Relaxed structures: amorphous Sb5Te87S8

A learned potential made each cell by melting and quenching, and DFT then relaxed it at 0 K.

A cell of the glass, with its volume free (S8Sb4Te85), relaxed in r2SCAN+rVV10:
97
Lattice="15.0876 0 0 0 15.0876 0 0 0 15.0876" pbc="T T T"
Te 9.812 7.172 0.207
Te 8.712 3.614 0.346
Te 2.455 8.548 0.34
Te 7.843 11.009 0.309
Te 1.691 14.535 0.487
Te 8.197 0.972 0.672
S 10.202 11.171 0.832
Te 2.982 4.233 1.02
Te 14.614 12.962 1.297
Te 7.395 6.657 1.472
Te 11.601 3.332 1.615
Te 5.453 0.877 1.908
Te 13.852 8.895 1.894
Te 11.161 14.741 2.032
Te 14.337 2.487 2.201
Te 5.523 3.613 2.335
Te 6.922 9.299 2.378
Te 2.576 6.518 2.521
Te 14.544 6.29 2.568
Te 2.328 1.143 2.801
S 4.433 12.515 3
Te 11.694 5.799 3.174
Te 10.342 11.878 3.158
Te 6.783 12.493 3.354
Te 13.811 14.416 3.513
Te 9.76 9.157 3.932
Te 1.257 10.443 3.996
Te 10.206 1.229 4.077
Te 8.096 4.982 4.196
Sb 4.055 10.348 4.368
Te 14.886 3.557 4.694
Te 1.542 14.414 4.726
Te 12.346 8.544 4.789
Te 3.746 3.086 5.022
Te 5.612 6.377 5.155
Te 5.7 1.057 5.295
Te 12.394 4.479 5.742
Te 9.713 14.189 5.846
Te 1.028 6.868 5.936
Te 6.448 12.857 6.332
S 4.35 11.686 6.468
Te 0.713 11.758 6.543
Te 13.053 12.239 6.462
Te 3.485 7.972 6.6
Te 6.986 8.351 6.599
Te 8.571 3.578 6.676
Te 13.458 0.346 7.025
Te 2.331 2.245 7.43
Te 8.402 11.2 7.398
Te 11.495 8.555 7.548
Te 10.146 5.828 7.587
Te 13.798 3.024 7.946
Te 10.856 0.331 8.104
Te 5.254 1.255 8.113
Te 6.147 4.041 8.317
Te 0.105 6.392 8.508
Te 3.081 4.549 8.883
Te 14.001 8.862 8.872
Te 0.661 13.868 8.934
Te 7.095 6.955 9.018
Te 7.858 0.141 9.123
Te 12.088 11.546 9.188
Te 3.383 13.485 9.571
Te 3.873 10.661 9.828
Te 9.824 3.615 10.208
Te 4.555 7.619 10.199
Te 7.909 12.246 10.437
Te 0.937 1.438 10.456
Te 12.361 2.341 10.471
Te 10.792 7.554 10.836
Te 1.46 10.087 10.976
Te 13.373 13.34 10.963
Te 1.391 4.14 11.244
S 8.463 9.976 11.179
S 4.816 1.176 11.255
Te 8.416 1.506 11.463
Te 13.221 6.403 11.457
Te 10.824 10.224 11.97
S 5.116 4.597 12.077
Sb 2.895 0 12.232
S 5.43 8.088 12.39
Te 9.404 5.593 13.034
Te 7.978 13.568 13.05
Te 11.169 13.637 12.967
Te 13.856 10.513 13.06
Te 11.476 1.335 13.243
Sb 5.335 2.467 13.283
Te 1.846 6.705 13.429
Te 1.967 11.063 13.603
Te 4.78 11.117 13.624
Te 12.377 4.648 13.738
Sb 4.639 6.211 13.861
Te 15.02 3.568 14.029
S 3.038 1.905 14.051
Te 5.227 13.791 14.078
Te 14.13 0.842 14.294
Te 13.429 8.073 14.302

A cell of the glass, with its volume free (S8Sb6Te88), relaxed in r2SCAN+rVV10:
102
Lattice="15.3773 0 0 0 15.3773 0 0 0 15.3773" pbc="T T T"
Te 13.17 1.872 0.044
Te 4.976 11.991 0.111
S 14.187 5.016 0.274
Te 10.403 5.003 0.353
Sb 11.22 7.91 0.451
Te 7.415 8.04 0.75
Te 11.632 11.041 0.811
Sb 14.807 7.246 1.271
Te 1.567 11.803 1.333
Te 8.439 14.663 1.382
Te 1.008 14.485 1.743
Te 2.285 2.884 2.226
S 9.359 7.87 2.173
Te 6.609 11.188 2.187
S 12.662 7.641 2.436
Te 14.744 10.46 2.358
Te 8.777 1.792 2.649
Te 6.011 2.541 2.711
Te 13.147 14.075 2.697
Te 12.243 1.776 2.876
Te 6.525 5.257 2.945
Te 5.099 14.736 2.924
Te 10.336 10.989 3.254
Te 11.135 4.425 3.354
Te 4.175 8.44 3.351
Te 3.341 5.85 3.635
Te 0.036 3.631 3.688
Te 10.542 13.732 3.698
Te 2.606 0.159 3.988
Te 4.867 12.194 4.341
Te 0.573 6.388 4.362
Te 0.693 9.697 4.734
Te 7.865 8.098 5.377
Te 8.062 5.265 5.546
Te 12.604 4.38 5.845
Te 3.95 9.652 5.838
Te 6.813 0.215 5.876
Te 15.081 0.741 5.926
Te 12.399 1.254 5.94
Te 2.453 13.237 5.876
Te 9.039 1.953 6.01
Te 12.863 7.333 6.127
Te 8.556 11.898 6.29
Te 14.653 13.198 6.369
Te 4.008 2.301 6.507
Te 14.151 10.241 6.626
Te 10.273 9.898 7.017
Te 1.618 3.591 7.206
Te 6.168 8.742 7.502
Te 12.142 13.787 7.703
Te 1.907 6.444 7.773
Te 5.867 4.64 7.916
Te 9.893 5.345 8.05
Te 3.127 15.079 8.103
Te 6.445 11.834 8.223
Te 6.62 14.805 8.624
Te 9.535 2.299 8.819
Te 13.742 4.253 8.9
Te 13.08 7.045 8.891
Te 1.599 9.36 8.878
Te 11.896 11.277 8.902
Te 14.705 0.993 9.384
Te 2.016 12.774 9.412
Te 9.3 14.881 9.405
Te 7.792 5.764 9.783
Sb 1.072 3.107 10.039
S 4.548 4.28 9.984
Te 8.373 8.639 10.058
Te 3.115 6.206 10.386
Te 4.176 9.183 10.368
Te 3.498 1.362 10.701
Te 14.968 8.8 10.716
Te 9.12 11.69 10.734
Te 4.367 12.098 10.745
Te 13.904 12.987 11.305
Sb 12.088 3.88 11.466
S 6.609 8.835 11.638
Sb 14.314 0.438 12.156
Te 8.074 2.789 12.215
Te 11.452 0.175 12.338
Te 2.306 14.894 12.305
S 12.216 6.151 12.376
Te 7.604 15.12 12.409
S 14.205 3.262 12.513
Te 1.207 10.568 12.554
Te 7.072 12.148 12.632
Te 11.035 11.775 12.841
Te 5.122 6.439 13.155
Sb 14.499 5.949 13.387
Te 2.019 3.772 13.496
Te 10.673 2.503 13.842
Te 14.805 12.388 13.867
Te 8.036 5.819 14.331
Te 4.662 9.3 14.354
S 14.03 8.263 14.483
Te 1.948 8.813 14.597
Te 1.984 1.271 14.726
Te 6.815 2.96 14.752
Te 9.027 11.442 14.766
Te 6.294 0.091 14.891
Te 3.606 5.275 15.171
Te 12.413 14.504 15.312

A cell of the glass, with its volume free (S8Sb4Te85), relaxed in r2SCAN+rVV10:
97
Lattice="15.0329 0 0 0 15.0329 0 0 0 15.0329" pbc="T T T"
S 2.048 5.365 0.453
Te 1.541 0.041 0.738
Te 4.726 3.682 0.659
Te 10.829 2.096 0.794
Te 10.452 6.926 0.928
Te 7.387 2.856 0.968
Te 2.574 9.039 1.117
Te 7.392 13.014 1.105
Te 2.08 11.803 1.331
Te 12.917 10.414 1.517
Te 4.143 0.825 1.712
Sb 0.454 3.899 1.672
Te 7.009 9.972 1.73
S 13.613 5.492 1.819
Te 12.745 0.39 2.165
Te 6.831 6.968 2.313
Te 0.41 8.262 2.93
Te 4.424 12.894 3.084
Te 9.814 13.067 3.091
Te 11.42 8.551 3.177
Te 0.441 0.517 3.271
Te 9.57 4.712 3.358
Te 2.502 6.365 3.666
Te 13.32 12.025 3.726
Te 5.322 4.635 3.824
Te 9.476 0.612 3.998
Te 5.834 1.572 4.308
Te 11.709 3.177 4.343
Te 1.128 10.941 4.255
Te 4.219 10.415 4.687
Te 13.516 5.243 4.84
Te 8.15 10.388 4.991
Te 1.868 13.725 5.216
Te 6.098 13.923 5.293
Te 10.201 6.574 5.442
Te 7.656 7.741 5.718
Te 12.456 9.868 5.775
Te 3.129 2.236 5.85
S 6.106 5.005 6.08
Te 13.89 1.095 6.289
Te 2.334 6.476 6.377
Te 7.554 2.925 6.458
Te 9.23 0.315 6.77
Te 4.39 8.254 6.935
Te 0.203 10.127 7.025
Te 14.564 13.42 6.953
Te 9.815 11.308 7.081
Te 4.057 12.396 7.219
Te 0.8 2.614 7.585
Te 13.851 5.755 7.592
Te 12.056 7.866 7.968
Te 4.673 1.476 8.102
Te 10.931 2.505 8.061
Sb 6.358 10.552 8.447
S 8.016 12.324 8.52
Te 2.605 10.236 8.731
Te 11.882 12.97 8.955
Te 3.206 4.491 9.242
Te 3.05 14.54 9.198
Te 5.832 6.442 9.339
Te 8.04 8.275 9.545
Te 8.699 3.297 9.596
Te 12.291 4.45 9.977
Te 1.582 6.769 9.981
S 1.488 12 10.27
Te 13.034 0.473 10.406
Te 6.148 14.848 10.523
S 5.396 10.891 10.654
Te 8.902 0.074 10.83
Te 14.019 9.286 10.751
Te 14.756 2.816 10.903
Te 11.76 11.002 10.874
Te 6.675 4.861 11.607
Te 3.658 3.273 11.696
Te 1.8 1.031 11.803
Te 10.755 7.337 11.938
Te 14.689 13.81 11.878
Te 6.781 9.182 11.964
Te 8.909 12.518 12.016
Te 10.521 3.518 12.067
Te 2.763 7.329 12.373
Te 2.148 11.579 12.54
Te 5.405 0.473 13.217
Sb 1.029 5.175 13.213
Te 8.155 6.62 13.218
Te 14.879 10.018 13.235
Te 11.732 1.134 13.336
S 13.996 6.505 13.434
Te 7.898 1.807 13.484
Te 5.424 12.672 13.996
Te 10.813 9.042 14.072
S 14.52 3.028 14.627
Te 9.769 12.98 14.559
Sb 12.651 4.806 14.651
Te 5.2 9.804 14.656
Te 13.572 14.146 14.799
Te 5.514 6.45 14.98

A cell of the glass, with its volume free (S8Sb6Te88), relaxed in r2SCAN+rVV10:
102
Lattice="15.4323 0 0 0 15.4323 0 0 0 15.4323" pbc="T T T"
Te 14.052 3.533 0.004
S 7.976 14.423 0.069
Te 5.125 2.551 0.212
Te 11.197 4.79 0.228
Te 11.844 13.392 0.157
Te 15.326 10.105 1.092
Te 3.006 10.427 1.28
Te 5.946 11.159 1.28
Te 10.923 0.311 1.819
Te 8.936 8.782 1.816
Te 11.853 8.114 1.903
S 5.197 15.126 1.918
Te 7.642 2.744 2.206
S 1.155 6.982 2.202
S 1.775 0.647 2.447
Sb 7.71 15.288 2.383
Te 12.164 11.795 2.573
Te 14.285 3.26 2.783
Te 14.29 6.479 2.898
Te 2.668 12.619 2.931
Te 15.119 12.162 2.953
Te 14.803 0.55 3.064
Te 10.948 5.711 3.117
Te 2.616 2.719 3.23
Te 10.106 2.54 3.591
Sb 5.454 5.708 3.693
Te 6.578 12.195 3.782
S 5.932 8.128 3.997
Te 11.415 13.923 4.202
Sb 2.304 7.789 4.258
Te 8.927 10.509 4.425
S 3.297 5.645 4.961
Te 11.816 9.511 5.187
Sb 7.909 7.566 5.377
S 7.019 5.152 5.464
Te 3.676 11.669 5.628
Te 15.315 7.521 5.757
Te 3.056 14.757 5.901
Te 9.338 0.881 6.023
Te 2.369 2.222 5.985
Te 11.942 5.321 6.051
Te 6.062 14.998 6.144
Te 15.055 3.015 6.241
Te 0.131 14.058 6.244
Te 12.036 1.348 6.65
Te 12.033 11.92 6.633
Te 5.763 2.186 6.882
Te 1.16 11.354 6.974
Te 8.948 11.957 7.097
Te 10.997 7.639 7.506
Te 6.146 11.362 7.677
Te 0.425 5.117 7.831
Te 4.041 8.306 8.035
Te 7.043 8.565 8.002
Te 1.09 8.453 8.218
Te 11.107 3.693 8.255
Te 4.258 5.547 8.476
Te 8.823 14.842 8.496
Te 14.884 15.008 8.714
Te 11.81 14.543 8.938
Te 7.484 5.621 9.033
Te 4.168 2.071 9.179
Te 10.863 10.131 9.397
Te 10.179 6.025 9.922
Te 8.457 1.877 10.045
Te 2.306 14.451 10.044
Te 1.157 3.744 10.289
Te 5.112 14.959 10.374
Te 12.994 2.498 10.587
Te 2.125 11.746 10.564
Te 12.98 8.828 10.887
Te 5.722 11.991 11.108
Te 11.753 12.723 11.232
Sb 3.936 5.197 11.279
Te 8.835 9.777 11.263
Te 6.58 6.565 11.622
Te 8.455 12.53 11.618
Te 2.781 7.775 11.713
Te 0.002 5.831 11.762
Te 12.908 4.618 12.306
Te 8.059 0.679 12.496
Te 14.021 0.622 12.551
Te 11.504 14.948 12.922
Te 8.191 4.288 13.004
Te 11.583 7.929 13.041
Te 5.293 1.122 13.157
Te 1.677 1.772 13.232
Te 2.431 11.252 13.283
Te 5.183 10.519 13.44
Te 14.774 11.354 14.033
Te 14.746 7.925 14.082
Te 11.482 10.502 14.339
Te 2.239 14.663 14.266
Te 2.13 7.657 14.429
Te 9.977 2.572 14.531
Te 5.76 7.05 14.664
S 1.109 3.365 14.909
Te 3.868 4.955 15.041
Te 14.998 14.082 15.009
Te 8.337 6.067 15.212
Te 8.851 10.711 15.28
Sb 5.586 13.854 15.333

A cell of the glass, with its volume free (S8Sb4Te85), relaxed in r2SCAN+rVV10:
97
Lattice="15.0389 0 0 0 15.0389 0 0 0 15.0389" pbc="T T T"
Te 0.481 0.059 0.002
Te 12.593 5.562 0.026
Sb 11.052 12.081 0.266
Te 7.554 2.187 0.372
Te 8.2 14.429 0.892
Te 11.438 0.685 1.033
Te 9.514 6.509 1.454
Te 2.679 13.127 1.46
Te 13.867 2.194 1.55
Te 5.036 11.432 1.764
Te 2.943 8.818 1.938
S 14.514 9.955 1.901
Te 8.115 10.186 1.901
Te 4.491 4.541 1.996
Te 1.187 6.582 2.122
Sb 13.889 12.243 2.556
S 11.439 12.047 2.706
Te 7.235 7.574 2.818
Te 11.302 8.302 2.815
Te 3.335 2.155 2.909
Te 9.3 3.857 3.063
Te 12.657 4.343 3.104
Te 7.409 14.522 3.55
Te 6.612 4.59 3.822
Te 13.946 0.489 4.016
Te 3.758 14.293 4.298
Te 9.534 1.175 4.52
Te 8.373 10.912 4.609
Te 4.775 11.337 4.757
Te 4.758 8.428 4.88
S 1.37 5.139 4.986
Te 1.799 10.808 5.146
Te 13.904 7.961 5.19
Te 10.179 8.767 5.222
Te 12.493 2.579 5.329
Te 13.805 10.766 5.331
Te 4.078 2.45 5.789
Te 1.71 13.528 5.987
Te 3.418 5.151 6.149
Te 13.453 14.038 6.538
Te 8.628 5.028 6.577
Te 10.733 13.332 6.584
Te 7.834 1.87 6.904
Te 11.407 5.256 6.859
Te 6.485 14.397 6.955
Te 14.844 4.82 7.255
Te 1.935 1.495 7.545
Te 5.696 8.484 7.55
Te 0.282 7.561 7.629
Te 8.005 10.062 7.735
Te 11.523 10.952 7.894
S 11.4 1.719 8.446
Te 2.547 10.002 8.596
Te 14.959 11.262 8.63
Te 8.111 12.882 8.655
Te 12.387 8.005 9.035
Te 3.443 12.93 9.15
Te 6.144 2.975 9.257
Te 7.889 5.183 9.314
Sb 11.48 3.954 9.517
Te 3.847 0.779 9.556
S 13.853 4.454 9.625
Te 14.643 0.637 9.672
Te 3.397 5.217 9.768
Te 9.839 0.624 9.995
Te 9.731 8.027 10.168
Te 10.543 11.451 10.562
Te 5.568 11.87 10.597
Te 1.201 6.753 10.826
Te 2.623 9.081 11.235
Te 11.667 13.909 11.193
Te 14.611 11.549 11.276
Te 1.24 2.302 11.43
Te 6.456 7.655 11.407
Te 13.483 8.487 11.507
Te 0.944 14.126 11.549
Te 5.451 14.646 12.091
S 12.265 2.281 12.201
Te 4.696 5.403 12.205
Te 8.88 4.735 12.429
Te 10.887 6.731 12.442
Te 8.162 14.203 12.519
Te 6.566 2.182 12.696
Te 8.087 11.43 12.717
Te 14.28 3.222 13.172
Te 5.047 11.314 13.745
Te 2.477 3.791 13.878
Te 2.195 11.855 13.982
Te 10.456 2.405 14.069
Te 6.3 8.404 14.071
Te 7.237 5.245 14.608
Te 3.689 7.34 14.649
S 11.599 9.778 14.604
Sb 14.053 10.13 14.568
Te 14.866 7.084 14.661
Te 3.014 1.225 14.997
S 13.471 12.745 14.982

A cell of the glass, with its volume free (S8Sb6Te89), relaxed in r2SCAN+rVV10:
103
Lattice="15.3881 0 0 0 15.3881 0 0 0 15.3881" pbc="T T T"
Te 12.633 14.705 0.173
S 8.034 2.364 0.782
S 7.398 6.103 0.823
Te 2.04 1.049 1.092
Te 13.101 6.919 1.09
Te 9.799 12.208 1.14
Te 1.378 9.224 1.198
Te 1.304 6.219 1.271
Te 13.118 12.171 1.31
Te 0.735 12.363 1.387
Te 15.055 3.089 1.514
Te 7.973 10.144 1.528
Te 10.589 8.062 1.747
Te 4.274 12.826 1.8
Sb 6.367 1.235 2.188
Sb 8.508 4.366 2.249
Te 14.145 0.524 2.485
Te 12.63 4.346 2.506
Te 3.711 5.178 2.456
Te 10.441 1.578 3.227
Te 8.544 14.981 3.516
Te 5.283 8.545 3.576
Te 13.55 9.635 3.734
Te 6.257 3.616 3.812
Te 3.136 10.221 3.81
Te 2.81 1.737 3.882
Te 12.823 13.552 3.933
Te 8.271 6.876 4.635
Te 0.025 6.971 4.592
Te 7.415 9.956 4.819
Te 6.267 12.564 4.835
Te 3.303 14.573 4.772
Te 10.947 10.067 4.923
Te 2.467 5.603 5.036
Te 14.871 11.722 5.044
Te 13.459 5.048 5.139
Te 15.34 1.344 5.221
Te 11.221 2.026 5.861
Te 1.743 9.771 6.281
Te 13.049 15.323 6.404
Te 1.099 14.314 6.537
Sb 10.947 7.442 6.635
Te 9.022 15.235 6.701
Te 6.661 6.12 6.816
Te 5.997 1.591 6.875
Te 11.208 11.766 7.083
Te 3.64 3.12 7.317
Te 4.537 7.883 7.261
Te 2.812 12.042 7.515
Te 7.119 13.162 7.456
S 9.148 8.645 7.929
Te 8.148 3.383 8.09
Te 1.363 5.815 8.127
S 12.667 8.337 8.203
Te 10.604 4.969 8.624
Te 14.087 5.234 8.575
Te 4.842 14.997 8.64
Te 14.289 2.47 8.711
Te 5.289 10.076 8.757
Te 14.59 11.882 8.993
Te 9.316 1.002 9.258
Sb 10.961 9.727 9.444
Te 2.943 1.718 9.603
Te 1.022 9.854 9.729
Sb 8.644 6.863 9.822
Te 10.616 13.56 9.792
Te 4.806 5.58 10.238
Te 2.384 6.872 10.615
Te 2.786 13.373 10.618
Te 8.489 11.54 10.673
Te 15.296 13.879 10.826
Te 6.651 9.105 10.992
Te 14.669 8.141 11.058
S 10.309 7.937 11.217
Te 13.349 2.012 11.292
Te 4.08 3.378 11.723
Te 13.103 10.677 11.72
Te 6.304 14.807 11.748
Sb 10.87 3.912 11.762
Te 12.294 13.545 12.017
Te 7.151 2.309 12.283
S 15.087 3.26 12.425
S 12.411 5.803 12.396
Te 8.231 5.068 12.52
Te 3.279 15.377 12.663
Te 3.511 9.033 12.819
Te 9.542 0.796 12.953
Te 9.321 11.87 13.458
Te 0.756 9.033 13.847
Te 11.684 9.493 13.85
Te 0.604 15.339 13.809
Te 13.831 4.679 14.012
Te 0.688 12.512 14.038
Te 7.405 9.851 14.116
Te 2.066 5.194 14.16
Te 11.362 2.492 14.261
Te 7.046 14.21 14.377
Te 4.962 12.4 14.622
Te 4.758 4.995 14.738
Te 9.442 6.446 14.965
Te 4.884 8.003 14.956
Te 4.37 1.866 15.168
S 13.658 9.212 15.196
